Relaxed surfaces of LiAg (Pm-3m)

Miller indices refer to the conventional cell with roughly a = 3.2 Å. A slab's termination, or an adsorbate's site, needn't be the most stable one. Unless it was free, the lattice is the bulk crystal's, which may come from another functional.

A (100) slab (3 Ag and 3 Li atoms), relaxed in RPBE with the first 3 atoms held:
6
Lattice="3.2397 0 0 0 3.2397 0 0 0 22.4992" pbc="T T F"
Li 0 0 5.961
Ag 1.62 1.62 7.529
Li 0 0 9.19
Ag 1.62 1.62 10.81
Li 0 0 12.5
Ag 1.62 1.62 14.068

A (100) slab with CO added as an adsorbate (12 Ag, 1 C, 12 Li and 1 O atoms), relaxed in RPBE with the first 12 atoms held:
26
Lattice="6.4794 0 0 0 6.4794 0 0 0 22.4992" pbc="T T F"
Ag 1.62 1.62 5.931
Ag 4.86 1.62 5.931
Ag 1.62 4.86 5.931
Ag 4.86 4.86 5.931
Li 0 0 7.499
Li 3.24 0 7.499
Li 0 3.24 7.499
Li 3.24 3.24 7.499
Ag 1.62 1.62 9.19
Ag 4.86 1.62 9.19
Ag 1.62 4.86 9.19
Ag 4.86 4.86 9.19
Li 0 0 10.811
Li 3.24 0 10.784
Li 0 3.24 10.784
Li 3.24 3.24 10.758
Ag 1.626 1.626 12.405
Ag 4.853 1.626 12.405
Ag 1.626 4.853 12.405
Ag 4.853 4.853 12.405
Li 3.24 3.24 13.931
Li 0 0 14.02
Li 3.24 0 13.958
Li 0 3.24 13.958
C 0 0 16.119
O 0 0 17.271
